Relaxed point defects in In5Te3P3 (Cm)

Each is one defect in a periodic cell, named by the atoms that it adds and removes. Nearby atoms may have rearranged, and its site needn't be the most stable one. Unless it was free, the lattice is the bulk crystal's, which may come from another functional.

In in place of one Te atom (In26P15Te14, charge -2, atomic moments summing to 0.6 μB), loosely relaxed in r2SCAN+rVV10:
55
Lattice="9.3759 -6.3679 0.0217 -1.9496 -8.4906 8.2554 -7.4263 -6.3679 -8.2771" pbc="T T T"
P -2.972 -8.487 -7.223
In -1.527 -10.62 -6.935
Te 2.803 -12.739 -6.071
In -4.824 -8.458 -5.432
P -0.515 -14.79 -4.558
P -0.586 -10.612 -4.58
P -0.575 -6.37 -4.509
In 0.801 -8.515 -4.182
In 0.975 -12.619 -3.745
P -3.85 -12.723 -3.146
P -3.901 -4.24 -3.148
P -4.008 -8.47 -3.045
In -2.435 -14.867 -2.902
In -2.486 -10.518 -2.887
In -2.522 -6.382 -2.815
In -2.496 -2.151 -2.773
Te 1.891 -16.877 -1.553
In 3.417 -11.217 -1.556
Te 1.867 -8.64 -1.586
In -5.74 -12.674 -1.448
In 3.61 -6.465 -1.354
Te 1.801 -4.273 -1.401
In 3.383 -14.279 -1.27
In 0.745 -12.937 -0.821
Te -1.347 -15.074 -0.366
Te -1.247 -10.583 -0.389
Te -1.278 -19.078 -0.312
Te -1.311 -6.449 -0.35
Te -1.283 -2.129 -0.326
P 4.434 -10.649 0.925
P -4.913 -12.717 0.991
P -4.845 -8.498 1.039
P 4.484 -6.409 1.055
In -3.447 -10.62 1.343
In -3.505 -14.833 1.362
In 5.904 -12.709 1.377
In 5.905 -8.571 1.363
Te 0.911 -16.98 2.107
Te 0.919 -8.487 2.115
Te 0.881 -4.235 2.161
Te 0.93 -12.748 2.324
In 2.697 -14.928 2.8
In -6.768 -12.768 2.772
In 2.7 -10.579 2.756
In 2.615 -6.345 2.789
P 6.865 -12.729 3.776
P -2.517 -10.615 3.757
In 8.209 -10.571 4.149
In -1.122 -8.488 4.08
In -1.179 -12.739 4.22
P 3.538 -10.624 5.144
P 3.527 -14.862 5.178
In 4.971 -12.75 5.51
Te -0.155 -8.482 6.735
In 1.689 -10.613 6.887

Te in place of one P atom (In50P29Te31, charge +1), relaxed in r2SCAN+rVV10:
110
Lattice="7.4263 -10.6132 8.2771 7.4263 10.6132 8.2771 -3.8993 0 16.5108" pbc="T T T"
Te 0.871 0.003 2.106
P 3.521 -2.122 5.161
P 3.521 2.12 5.162
In 4.939 -4.242 5.55
In 4.941 -0.001 5.55
In 4.94 4.239 5.552
Te -0.193 -0.002 6.74
In 1.677 -2.113 6.897
In 1.677 2.109 6.897
Te 6.209 -8.519 7.944
Te 6.211 8.541 7.945
Te 6.146 -4.264 7.995
Te 6.153 0.005 7.992
Te 6.143 4.282 7.999
P 2.489 -2.094 9.329
P 2.49 2.096 9.329
In 3.949 -4.188 9.618
In 3.962 0 9.624
In 3.947 4.191 9.621
Te 8.285 -6.365 10.408
Te 8.281 -2.123 10.391
Te -1.096 0.001 10.363
Te 8.278 2.127 10.391
Te 8.281 6.371 10.41
In 0.62 -2.112 11.076
In 0.619 2.117 11.074
P 4.861 -4.252 12.031
P 4.863 -0.001 12.042
P 4.862 4.251 12.033
P 4.903 -8.466 12.07
P 4.902 8.465 12.071
In 6.301 -6.34 12.41
In 6.248 -2.131 12.351
In 6.248 2.129 12.352
In 6.3 6.339 12.415
P 10.946 -4.255 13.426
P 1.575 -2.121 13.417
P 10.991 0 13.375
P 1.573 2.122 13.415
P 10.944 4.251 13.424
In 2.998 -4.235 13.801
In 12.373 -2.149 13.797
In 2.991 0.002 13.805
In 12.373 2.148 13.797
In 2.997 4.235 13.802
In 8.995 -0.004 14.884
Te 7.213 -2.146 15.014
Te -2.11 -0.001 14.991
Te 7.215 2.142 15.013
Te 7.256 -6.368 15.055
Te 7.256 6.364 15.059
In 9.106 -4.251 15.158
In -0.267 -2.132 15.157
In -0.267 2.129 15.156
In 9.107 4.245 15.158
Te 4.213 -8.494 16.243
Te 4.203 -4.262 16.249
Te 4.199 0.005 16.25
Te 4.214 8.502 16.243
Te 4.204 4.27 16.25
P 9.903 -4.31 17.602
P 0.556 -2.121 17.586
Te 9.935 -0.001 17.607
P 0.556 2.126 17.586
P 9.905 4.313 17.6
In 2.004 -4.241 17.881
In 11.557 -2.406 17.926
In 2.002 0.002 17.88
In 11.553 2.402 17.927
In 2.004 4.247 17.882
Te 6.294 -2.145 18.649
Te 6.293 2.151 18.649
Te 6.332 -6.371 18.656
Te 6.331 6.376 18.661
In -1.321 -2.124 19.326
In -1.319 2.129 19.326
In 8.037 -4.25 19.366
In 8.04 4.256 19.364
In 7.822 0.004 19.555
P 2.929 -8.489 20.288
P 2.906 -4.257 20.299
P 2.911 -0.001 20.296
P 2.906 4.257 20.3
P 2.93 8.49 20.29
In 4.322 -6.366 20.637
In 4.285 -2.134 20.646
In 13.719 -0.001 20.633
In 4.284 2.134 20.645
In 4.321 6.366 20.641
P 9 -4.256 21.697
P 9 4.256 21.696
P 9.018 0 21.75
In 10.422 -2.148 22.082
In 10.423 2.151 22.081
Te 5.303 -6.365 23.285
Te 5.3 -2.124 23.284
Te 5.3 2.123 23.282
Te 5.301 6.364 23.289
In 7.152 -4.246 23.432
In 7.152 4.244 23.431
In 7.147 -0.001 23.464
P 7.986 -4.241 25.858
P 8.002 0.002 25.864
P 7.985 4.246 25.857
In 9.443 -2.127 26.154
In 9.441 2.132 26.152
In 6.103 -4.238 27.589
In 6.105 0.004 27.556
In 6.101 4.245 27.586
In 11.753 0 28.9

P in place of one Te atom (In50P31Te29, charge -1), relaxed in r2SCAN+rVV10:
110
Lattice="7.4263 -10.6132 8.2771 7.4263 10.6132 8.2771 -3.8993 0 16.5108" pbc="T T T"
P 0.896 0.002 2.136
In 2.415 -1.892 2.792
In 2.415 1.898 2.79
In -0.908 0.002 3.897
P 3.486 -2.113 5.112
P 3.488 2.111 5.111
In 4.912 -4.215 5.526
In 4.907 -0.001 5.542
In 4.912 4.215 5.524
Te -0.184 -0.001 6.681
In 1.679 -2.102 6.889
In 1.68 2.096 6.887
Te 6.161 -8.518 7.997
Te 6.13 -4.257 7.971
Te 6.136 0.004 7.985
Te 6.13 4.264 7.969
Te 6.163 8.525 7.996
P 2.499 -2.122 9.33
P 2.5 2.125 9.329
In 3.954 -4.243 9.625
In 3.95 0.002 9.625
In 3.954 4.246 9.624
Te 8.295 -6.405 10.419
Te 8.284 -2.132 10.407
Te -1.1 0.002 10.384
Te 8.284 2.137 10.407
Te 8.297 6.408 10.417
In 0.622 -2.116 11.071
In 0.623 2.121 11.071
P 4.931 -8.538 12.033
P 4.866 -4.248 12.043
P 4.866 0 12.043
P 4.866 4.249 12.042
P 4.933 8.54 12.029
In 6.266 -6.381 12.36
In 6.264 -2.126 12.376
In 6.264 2.126 12.375
In 6.267 6.382 12.356
P 10.952 -4.246 13.432
P 1.557 -2.122 13.423
P 10.952 0 13.433
P 1.558 2.12 13.422
P 10.95 4.246 13.436
In 2.987 -4.244 13.8
In 12.374 -2.127 13.832
In 2.988 0 13.803
In 12.374 2.128 13.835
In 2.988 4.244 13.798
Te 7.258 -6.372 15.017
Te 7.257 -2.128 15.022
Te 7.257 2.123 15.022
Te 7.256 6.369 15.015
Te -2.156 -0.001 15.053
In 9.109 -4.256 15.174
In -0.275 -2.107 15.188
In 9.111 -0.003 15.177
In -0.274 2.102 15.187
In 9.107 4.251 15.176
Te 4.196 8.496 16.249
Te 4.196 -8.489 16.252
Te 4.166 -4.239 16.259
Te 4.184 0.004 16.253
Te 4.168 4.246 16.258
P 9.936 -4.238 17.606
P 0.497 -2.103 17.628
P 9.942 0.002 17.606
P 0.498 2.107 17.628
P 9.934 4.242 17.609
In 1.966 -4.21 17.894
In 11.403 -2.121 17.917
In 1.975 0.001 17.876
In 11.4 2.126 17.92
In 1.967 4.214 17.892
Te 6.335 -6.362 18.668
Te 6.333 -2.12 18.666
Te 6.332 2.122 18.667
Te 6.334 6.365 18.667
In 8.06 -4.24 19.348
In 8.06 0.002 19.341
In 8.058 4.245 19.351
P 2.922 -8.494 20.302
P 2.912 -4.243 20.299
P 2.903 -0.001 20.297
P 2.913 4.243 20.297
P 2.923 8.495 20.3
In 4.312 -6.365 20.642
In 4.306 -2.118 20.635
In 4.304 2.116 20.634
In 4.312 6.365 20.64
P 9.025 -4.223 21.687
P 9.008 -0.001 21.685
P 9.023 4.223 21.69
In 10.474 -2.098 22.048
In 10.472 2.099 22.052
Te 5.317 -6.361 23.281
Te 5.312 -2.124 23.278
Te 5.313 2.121 23.277
Te 5.313 6.36 23.281
In 7.175 -4.244 23.428
In 7.168 -0.002 23.429
In 7.173 4.241 23.43
P 7.979 -4.247 25.868
P 7.982 0.002 25.866
P 7.978 4.251 25.87
In 9.433 -2.125 26.161
In 9.432 2.13 26.163
In 6.091 -4.277 27.602
In 6.096 0.003 27.601
In 6.092 4.283 27.605
In 11.757 0 28.944
